Relaxed structures from a DFT study of BuSH adsorbed on bare Ge(100), with buckled dimers (p(2×2))

They can include metastable forms and reference structures, such as a clean host or a free molecule. Learned potentials proposed many of the starting structures, and made any amorphous part.

A slab (C4Ge56H26S), relaxed in r2SCAN+rVV10 with the first 32 atoms held:
87
Lattice="11.3135 0 0 0 11.3135 0 0 0 31" pbc="T T F"
H 3.683 0.842 5.007
H 9.322 0.855 5
H 4.815 1.974 5.007
H 10.459 1.992 5
H 0.855 3.665 5
H 6.498 3.683 5.007
H 1.992 4.802 5
H 7.63 4.815 5.007
H 3.665 6.511 5
H 9.34 6.498 5.007
H 4.802 7.649 5
H 10.472 7.63 5.007
H 0.842 9.34 5.007
H 6.511 9.322 5
H 1.974 10.472 5.007
H 7.649 10.459 5
Ge 2.828 0 5.938
Ge 8.485 0 5.938
Ge 0 2.828 5.938
Ge 5.657 2.828 5.938
Ge 2.828 5.657 5.938
Ge 8.485 5.657 5.938
Ge 0 8.485 5.938
Ge 5.657 8.485 5.938
Ge 1.414 1.414 7.353
Ge 7.071 1.414 7.353
Ge 4.243 4.243 7.353
Ge 9.899 4.243 7.353
Ge 1.414 7.071 7.353
Ge 7.071 7.071 7.353
Ge 4.243 9.899 7.353
Ge 9.899 9.899 7.353
Ge 11.304 0.008 8.76
Ge 8.527 2.783 8.761
Ge 2.788 2.87 8.761
Ge 0.019 5.646 8.755
Ge 5.651 5.665 8.76
Ge 2.873 8.439 8.762
Ge 8.441 8.528 8.759
Ge 5.662 11.307 8.759
Ge 4.23 1.443 10.087
Ge 7.091 4.219 10.082
Ge 9.89 7.091 10.066
Ge 1.437 9.881 10.082
Ge 9.919 1.389 10.263
Ge 1.399 4.265 10.264
Ge 4.263 7.046 10.265
Ge 7.043 9.919 10.258
Ge 8.502 5.662 11.438
Ge 2.83 0.003 11.466
Ge 5.638 2.853 11.476
Ge 11.304 8.494 11.463
Ge 8.462 0.008 11.716
Ge 11.308 2.836 11.714
Ge 2.836 5.652 11.733
Ge 5.656 8.483 11.721
Ge 7.082 1.579 13.047
Ge 9.722 4.194 13.049
Ge 7.246 7.067 12.991
Ge 1.428 7.218 13.045
Ge 1.567 1.459 13.053
Ge 4.231 4.093 13.076
Ge 9.844 9.753 13.056
Ge 4.077 9.865 13.06
Ge 4.948 0.699 13.831
Ge 10.609 6.329 13.814
Ge 0.664 10.644 13.826
Ge 6.306 5.037 14.032
Ge 8.923 8.008 14.622
Ge 2.33 8.949 14.637
Ge 3.267 2.39 14.673
Ge 8.042 3.245 14.68
H 5.949 7.999 15.4
H 6.492 10.195 15.598
H 4.358 7.509 16.006
C 5.424 7.551 16.247
S 5.959 5.81 16.35
H 7.276 6.08 16.497
H 6.115 0.317 16.559
C 6.385 10.572 16.62
H 4.358 9.903 16.959
H 7.372 10.513 17.086
C 5.347 9.79 17.416
C 5.677 8.299 17.547
H 6.728 8.186 17.834
H 5.075 7.849 18.34
H 5.272 10.214 18.421

A slab (C4Ge56H26S), relaxed in r2SCAN+rVV10 with the first 32 atoms held:
87
Lattice="11.3135 0 0 0 11.3135 0 0 0 31" pbc="T T F"
H 3.683 0.842 5.007
H 9.322 0.855 5
H 4.815 1.974 5.007
H 10.459 1.992 5
H 0.855 3.665 5
H 6.498 3.683 5.007
H 1.992 4.802 5
H 7.63 4.815 5.007
H 3.665 6.511 5
H 9.34 6.498 5.007
H 4.802 7.649 5
H 10.472 7.63 5.007
H 0.842 9.34 5.007
H 6.511 9.322 5
H 1.974 10.472 5.007
H 7.649 10.459 5
Ge 2.828 0 5.938
Ge 8.485 0 5.938
Ge 0 2.828 5.938
Ge 5.657 2.828 5.938
Ge 2.828 5.657 5.938
Ge 8.485 5.657 5.938
Ge 0 8.485 5.938
Ge 5.657 8.485 5.938
Ge 1.414 1.414 7.353
Ge 7.071 1.414 7.353
Ge 4.243 4.243 7.353
Ge 9.899 4.243 7.353
Ge 1.414 7.071 7.353
Ge 7.071 7.071 7.353
Ge 4.243 9.899 7.353
Ge 9.899 9.899 7.353
Ge 11.299 0.008 8.757
Ge 8.527 2.786 8.764
Ge 2.787 2.872 8.759
Ge 0.011 5.646 8.759
Ge 5.648 5.667 8.759
Ge 2.87 8.441 8.763
Ge 8.441 8.533 8.758
Ge 5.665 11.307 8.759
Ge 4.222 1.437 10.08
Ge 7.082 4.218 10.085
Ge 9.877 7.093 10.073
Ge 1.426 9.88 10.077
Ge 9.925 1.394 10.265
Ge 1.395 4.262 10.263
Ge 4.262 7.044 10.265
Ge 7.052 9.925 10.261
Ge 2.827 11.304 11.446
Ge 5.666 2.817 11.472
Ge 8.487 5.659 11.453
Ge 11.311 8.476 11.467
Ge 8.491 0.002 11.725
Ge 0.02 2.815 11.725
Ge 2.838 5.637 11.73
Ge 5.654 8.49 11.711
Ge 7.095 1.576 13.037
Ge 9.764 4.225 13.039
Ge 7.218 7.101 13.04
Ge 4.081 9.898 13.004
Ge 1.6 1.431 13.059
Ge 4.203 4.051 13.078
Ge 1.464 7.227 13.061
Ge 9.874 9.743 13.058
Ge 6.339 4.963 13.808
Ge 10.639 6.356 13.85
Ge 0.711 10.606 13.828
Ge 5.058 0.604 14.038
Ge 8.036 3.308 14.615
Ge 8.924 8.034 14.647
Ge 2.418 8.936 14.649
Ge 3.279 2.355 14.726
H 8.397 0.431 15.495
H 10.784 1.204 15.738
H 6.418 9.866 15.692
S 5.612 10.837 16.18
C 8.318 0.181 16.56
H 8.518 10.421 16.646
H 11.04 11.055 16.71
C 10.755 0.798 16.755
H 6.656 1.537 16.877
C 6.915 0.488 17.043
C 9.363 0.966 17.347
H 0.199 1.323 17.339
H 9.093 2.027 17.342
H 6.795 0.264 18.105
H 9.353 0.637 18.392

A slab (C4Ge56H26S), relaxed in r2SCAN+rVV10 with the first 32 atoms held:
87
Lattice="11.3135 0 0 0 11.3135 0 0 0 31" pbc="T T F"
H 3.683 0.842 5.007
H 9.322 0.855 5
H 4.815 1.974 5.007
H 10.459 1.992 5
H 0.855 3.665 5
H 6.498 3.683 5.007
H 1.992 4.802 5
H 7.63 4.815 5.007
H 3.665 6.511 5
H 9.34 6.498 5.007
H 4.802 7.649 5
H 10.472 7.63 5.007
H 0.842 9.34 5.007
H 6.511 9.322 5
H 1.974 10.472 5.007
H 7.649 10.459 5
Ge 2.828 0 5.938
Ge 8.485 0 5.938
Ge 0 2.828 5.938
Ge 5.657 2.828 5.938
Ge 2.828 5.657 5.938
Ge 8.485 5.657 5.938
Ge 0 8.485 5.938
Ge 5.657 8.485 5.938
Ge 1.414 1.414 7.353
Ge 7.071 1.414 7.353
Ge 4.243 4.243 7.353
Ge 9.899 4.243 7.353
Ge 1.414 7.071 7.353
Ge 7.071 7.071 7.353
Ge 4.243 9.899 7.353
Ge 9.899 9.899 7.353
Ge 11.306 0.013 8.757
Ge 8.528 2.786 8.764
Ge 2.781 2.873 8.757
Ge 0.006 5.648 8.759
Ge 5.647 5.665 8.759
Ge 2.873 8.443 8.763
Ge 8.442 8.526 8.759
Ge 5.667 11.302 8.759
Ge 4.219 1.434 10.072
Ge 7.094 4.23 10.084
Ge 9.876 7.09 10.08
Ge 1.433 9.885 10.078
Ge 9.92 1.387 10.265
Ge 1.389 4.261 10.261
Ge 4.27 7.051 10.265
Ge 7.051 9.917 10.262
Ge 0.01 8.483 11.446
Ge 2.836 0 11.466
Ge 5.653 2.824 11.452
Ge 8.496 5.645 11.472
Ge -0.001 2.821 11.724
Ge 2.824 5.659 11.71
Ge 5.677 8.474 11.73
Ge 8.499 11.292 11.725
Ge 7.088 1.548 13.037
Ge 4.214 4.095 13.039
Ge 9.737 4.216 13.035
Ge 1.416 7.23 13.005
Ge 1.572 1.439 13.057
Ge 7.265 7.111 13.079
Ge 9.884 9.712 13.059
Ge 4.087 9.848 13.061
Ge 4.959 0.673 13.85
Ge 6.352 4.975 13.807
Ge 0.708 10.602 13.829
Ge 10.712 6.249 14.039
Ge 3.282 2.39 14.646
Ge 8.005 3.276 14.612
Ge 2.378 8.894 14.649
Ge 8.963 8.032 14.726
H 10.877 2.888 15.493
H 10.086 0.508 15.742
H 1.442 4.861 15.681
S 0.48 5.674 16.175
C 11.12 2.97 16.559
H 0.228 0.246 16.721
H 0.879 2.766 16.654
C 10.487 0.538 16.759
H 9.77 4.639 16.86
C 10.817 4.377 17.035
C 10.325 1.933 17.346
H 9.266 2.21 17.334
H 9.954 11.101 17.344
H 11.033 4.5 18.097
H 10.647 1.945 18.392

A slab (C4Ge56H26S), relaxed in r2SCAN+rVV10 with the first 32 atoms held:
87
Lattice="11.3135 0 0 0 11.3135 0 0 0 31" pbc="T T F"
H 3.683 0.842 5.007
H 9.322 0.855 5
H 4.815 1.974 5.007
H 10.459 1.992 5
H 0.855 3.665 5
H 6.498 3.683 5.007
H 1.992 4.802 5
H 7.63 4.815 5.007
H 3.665 6.511 5
H 9.34 6.498 5.007
H 4.802 7.649 5
H 10.472 7.63 5.007
H 0.842 9.34 5.007
H 6.511 9.322 5
H 1.974 10.472 5.007
H 7.649 10.459 5
Ge 2.828 0 5.938
Ge 8.485 0 5.938
Ge 0 2.828 5.938
Ge 5.657 2.828 5.938
Ge 2.828 5.657 5.938
Ge 8.485 5.657 5.938
Ge 0 8.485 5.938
Ge 5.657 8.485 5.938
Ge 1.414 1.414 7.353
Ge 7.071 1.414 7.353
Ge 4.243 4.243 7.353
Ge 9.899 4.243 7.353
Ge 1.414 7.071 7.353
Ge 7.071 7.071 7.353
Ge 4.243 9.899 7.353
Ge 9.899 9.899 7.353
Ge 11.3 0.012 8.759
Ge 8.529 2.787 8.76
Ge 2.784 2.871 8.763
Ge 0.008 5.648 8.759
Ge 5.651 5.664 8.761
Ge 2.875 8.441 8.757
Ge 8.443 8.527 8.765
Ge 5.666 11.299 8.756
Ge 4.22 1.423 10.074
Ge 7.092 4.216 10.084
Ge 9.871 7.079 10.087
Ge 1.431 9.875 10.071
Ge 9.919 1.398 10.265
Ge 1.384 4.262 10.266
Ge 4.267 7.053 10.261
Ge 7.054 9.928 10.266
Ge 5.647 2.814 11.449
Ge 2.81 -0.001 11.461
Ge 8.467 5.666 11.476
Ge 0.001 8.482 11.455
Ge 8.476 0.023 11.73
Ge 11.291 2.843 11.736
Ge 2.831 5.655 11.711
Ge 5.659 8.494 11.719
Ge 4.239 4.075 12.991
Ge 7.224 7.098 13.038
Ge 1.448 7.222 13.049
Ge 9.887 9.764 13.04
Ge 4.09 9.889 13.042
Ge 1.569 1.467 13.064
Ge 7.103 1.604 13.079
Ge 9.708 4.217 13.085
Ge 4.958 0.721 13.829
Ge 10.615 6.356 13.817
Ge 0.706 10.637 13.853
Ge 6.239 5.065 14.037
Ge 3.282 2.424 14.645
Ge 8.948 8.054 14.624
Ge 2.398 8.929 14.643
Ge 8.007 3.302 14.739
H 3.982 6.235 15.569
H 5.801 8.004 15.581
H 6.343 10.159 15.996
S 5.123 5.787 16.14
C 5.83 7.429 16.507
H 4.717 10.634 16.519
H 6.88 7.231 16.736
C 5.748 10.482 16.855
H 6.144 0.134 17.177
H 4.076 8.305 17.376
C 5.122 8.13 17.652
C 5.794 9.463 17.99
H 6.834 9.281 18.279
H 5.122 7.482 18.532
H 5.295 9.879 18.87

A slab (C4Ge56H26S), relaxed in r2SCAN+rVV10 with the first 32 atoms held:
87
Lattice="11.3135 0 0 0 11.3135 0 0 0 31" pbc="T T F"
H 3.683 0.842 5.007
H 9.322 0.855 5
H 4.815 1.974 5.007
H 10.459 1.992 5
H 0.855 3.665 5
H 6.498 3.683 5.007
H 1.992 4.802 5
H 7.63 4.815 5.007
H 3.665 6.511 5
H 9.34 6.498 5.007
H 4.802 7.649 5
H 10.472 7.63 5.007
H 0.842 9.34 5.007
H 6.511 9.322 5
H 1.974 10.472 5.007
H 7.649 10.459 5
Ge 2.828 0 5.938
Ge 8.485 0 5.938
Ge 0 2.828 5.938
Ge 5.657 2.828 5.938
Ge 2.828 5.657 5.938
Ge 8.485 5.657 5.938
Ge 0 8.485 5.938
Ge 5.657 8.485 5.938
Ge 1.414 1.414 7.353
Ge 7.071 1.414 7.353
Ge 4.243 4.243 7.353
Ge 9.899 4.243 7.353
Ge 1.414 7.071 7.353
Ge 7.071 7.071 7.353
Ge 4.243 9.899 7.353
Ge 9.899 9.899 7.353
Ge 11.307 0.006 8.762
Ge 8.531 2.781 8.759
Ge 2.781 2.876 8.76
Ge 0.005 5.652 8.761
Ge 5.649 5.664 8.761
Ge 2.874 8.437 8.758
Ge 8.439 8.533 8.761
Ge 5.667 11.307 8.758
Ge 4.226 1.442 10.073
Ge 7.097 4.22 10.078
Ge 9.877 7.1 10.083
Ge 1.441 9.872 10.079
Ge 9.922 1.391 10.264
Ge 1.386 4.266 10.263
Ge 4.263 7.047 10.263
Ge 7.047 9.924 10.264
Ge 2.839 0.001 11.451
Ge 5.657 2.832 11.467
Ge 8.484 5.66 11.465
Ge 0.002 8.489 11.475
Ge 8.486 0 11.723
Ge 11.31 2.828 11.723
Ge 2.819 5.66 11.721
Ge 5.653 8.487 11.719
Ge 1.571 1.427 13.029
Ge 7.102 1.567 13.059
Ge 4.197 4.091 13.054
Ge 9.739 4.215 13.058
Ge 7.218 7.105 13.054
Ge 1.443 7.224 13.071
Ge 9.861 9.744 13.065
Ge 4.082 9.862 13.056
Ge 4.967 0.682 13.831
Ge 6.329 4.973 13.829
Ge 10.614 6.352 13.849
Ge 0.685 10.617 13.852
Ge 3.27 2.365 14.643
Ge 8.016 3.291 14.662
Ge 8.917 8.043 14.678
Ge 2.388 8.925 14.689
H 10.558 1.85 15.282
H 0.642 3.777 15.589
H 9.114 11.256 16.019
H 0.656 1.316 16.191
C 11.056 1.923 16.262
C 0.132 3.379 16.472
H 10.55 3.987 16.633
H 10.533 10.578 16.823
C 9.678 11.251 16.957
C 10.136 1.342 17.323
H 9.263 1.996 17.431
H 2.285 3.105 17.414
H 9.039 10.814 17.726
S 1.184 3.689 17.925
H 10.649 1.339 18.288
